Relaxed surfaces of N10Zr10O (P1)

Miller indices refer to the conventional cell with roughly a = 5.6 Å, b = 5.6 Å, c = 29.1 Å, alpha = 91.8°, beta = 86.3°, gamma = 120.0°. A slab's termination, or an adsorbate's site, needn't be the most stable one. Unless it was free, the lattice is the bulk crystal's, which may come from another functional.

A (011) slab (90 N, 9 O and 90 Zr atoms), relaxed in r2SCAN with the first 103 atoms held:
189
Lattice="5.5609 0 0 0.926 29.4813 0 0 0 31.1295" pbc="T T F"
N 3.709 6.871 11.711
Zr 2.781 16.519 11.742
N 5.69 25.961 11.695
Zr 3.707 26.613 11.698
Zr 5.561 5.578 11.926
N 4.633 15.265 11.949
N 1.849 4.358 12.123
Zr 0.927 13.863 12.182
N 1.749 23.353 12.251
Zr 3.684 2.952 12.419
N 4.633 12.46 12.414
N 1.773 1.568 12.545
Zr 5.532 22.104 12.464
Zr 2.779 11.186 12.625
N 3.707 20.837 12.654
Zr 5.56 0.363 12.791
N 0.926 9.936 12.832
O 4.54 28.545 12.848
Zr 1.849 19.463 12.878
Zr 4.639 8.536 13.064
N 3.707 18.05 13.115
N 0.925 7.132 13.295
Zr 5.56 16.781 13.325
Zr 2.78 5.899 13.5
N 1.853 15.528 13.534
Zr 0.926 25.237 13.553
N 2.808 26.269 13.551
N 4.641 4.621 13.712
Zr 3.706 14.126 13.764
Zr 0.985 3.204 13.937
N 4.697 23.627 13.903
N 1.853 12.722 13.998
Zr 2.777 22.358 13.994
N 4.713 1.831 14.128
Zr 5.56 11.458 14.206
N 0.926 21.117 14.234
N 3.707 10.201 14.416
Zr 4.634 19.726 14.469
Zr 1.85 8.799 14.652
N 0.927 18.315 14.698
Zr 3.706 28.061 14.713
O 1.765 28.859 14.743
N 3.707 7.396 14.881
Zr 2.78 17.043 14.909
N 5.401 26.493 14.913
Zr 5.561 6.1 15.094
N 4.634 15.79 15.116
Zr 3.707 25.133 15.197
N 1.85 4.885 15.302
Zr 0.926 14.388 15.349
N 1.893 23.861 15.308
Zr 3.668 3.46 15.484
N 4.633 12.984 15.581
Zr 5.591 22.628 15.626
N 1.853 2.115 15.848
Zr 2.78 11.718 15.792
N 3.707 21.376 15.819
Zr 5.56 1.038 15.933
N 0.927 10.463 15.998
Zr 1.858 19.987 16.046
Zr 4.632 9.059 16.226
O 4.815 29.095 16.164
N 3.707 18.578 16.282
N 2.91 26.748 16.446
Zr 0.926 27.4 16.449
N 0.929 7.657 16.462
Zr 5.562 17.306 16.493
Zr 2.78 6.365 16.677
N 1.853 16.052 16.7
N 4.63 5.145 16.874
Zr 3.708 14.649 16.933
N 4.529 24.14 17.002
Zr 0.904 3.739 17.169
N 1.852 13.247 17.165
Zr 2.751 22.891 17.215
N 4.553 2.355 17.296
Zr 5.559 11.973 17.376
N 0.927 21.624 17.404
Zr 2.78 1.15 17.542
N 3.706 10.723 17.583
Zr 4.629 20.25 17.629
O 1.759 29.332 17.599
Zr 1.859 9.323 17.815
N 0.927 18.837 17.866
N 3.706 7.919 18.046
Zr 2.78 17.568 18.076
Zr 5.561 6.686 18.251
N 4.633 16.315 18.285
Zr 3.707 26.024 18.304
N 5.589 27.056 18.302
N 1.86 5.408 18.463
Zr 0.926 14.912 18.515
Zr 3.766 3.991 18.688
N 4.634 13.509 18.749
Zr 5.557 23.145 18.745
N 1.916 24.414 18.654
N 1.933 2.618 18.879
Zr 2.78 12.245 18.957
N 3.707 21.904 18.985
N 0.927 10.988 19.167
Zr 1.853 20.513 19.22
Zr 4.631 9.586 19.403
N 3.708 19.102 19.449
N 4.37 22.654 7.697
Zr 2.759 21.401 7.789
N 0.958 20.097 7.987
Zr 5.015 18.635 8.173
N 0.989 17.251 8.488
Zr 2.788 16.004 8.618
N 4.583 14.779 8.899
Zr 3.915 24.322 8.962
N 5.548 25.513 8.967
Zr 0.533 13.34 9.055
Zr 5.528 21.604 9.098
N 1.9 22.774 9.094
N 4.573 11.928 9.367
N 3.733 20.313 9.361
Zr 2.776 10.679 9.507
Zr 1.914 18.924 9.675
N 0.979 9.448 9.778
N 3.729 17.503 9.866
Zr 5.035 7.993 9.953
Zr 5.567 16.246 10.122
Zr 6.332 27.103 10.063
N 2.623 25.71 10.152
O 4.56 28.076 10.213
N 0.987 6.598 10.277
N 1.841 14.992 10.275
Zr 2.784 5.336 10.424
Zr 1.047 24.296 10.41
Zr 3.641 13.592 10.575
N 4.678 23.102 10.559
N 4.584 4.147 10.668
N 1.84 12.169 10.742
Zr 0.563 2.749 10.818
Zr 2.78 21.791 10.902
Zr 5.558 10.923 10.996
N 0.935 20.584 11.047
Zr 2.815 0.228 11.167
N 4.631 1.3 11.205
N 3.717 9.672 11.152
Zr 4.665 19.192 11.265
O 2.041 28.405 11.347
Zr 1.915 8.269 11.46
N 0.963 17.796 11.542
O 3.607 0.127 19.42
Zr 1.054 28.831 19.499
N 0.954 8.187 19.621
Zr 5.555 17.841 19.691
N 2.602 27.281 19.717
Zr 2.789 6.883 19.837
N 4.569 24.698 19.919
Zr 6.313 25.966 19.9
N 4.609 5.679 20.045
N 1.834 16.606 19.954
Zr 3.637 15.184 20.123
Zr 0.866 4.305 20.255
Zr 2.847 23.352 20.251
N 1.838 13.783 20.422
N 0.963 22.18 20.446
N 4.573 2.938 20.568
Zr 5.559 12.52 20.58
Zr 2.691 1.882 20.728
Zr 5.003 20.762 20.739
N 3.719 11.281 20.843
N 0.96 19.326 20.907
O 1.125 0.405 20.986
Zr 1.92 9.859 20.991
Zr 3.929 28.359 20.993
N 5.692 27.551 21.065
Zr 2.781 18.119 21.166
N 3.734 8.456 21.294
N 4.565 16.853 21.326
Zr 5.574 7.171 21.476
Zr 0.525 15.44 21.64
N 1.862 5.991 21.742
N 4.572 14 21.799
Zr 3.641 4.55 21.948
O 3.714 0.597 22.088
N 1.696 3.189 22.071
Zr 2.777 12.767 22.073
Zr 5.379 1.904 22.166
N 0.985 11.523 22.211
Zr 5.046 10.102 22.534
N 1.001 8.675 22.677
Zr 2.812 7.497 22.945
N 4.587 6.182 23.107
N 4.749 3.313 23.449
Zr 0.61 4.711 23.364
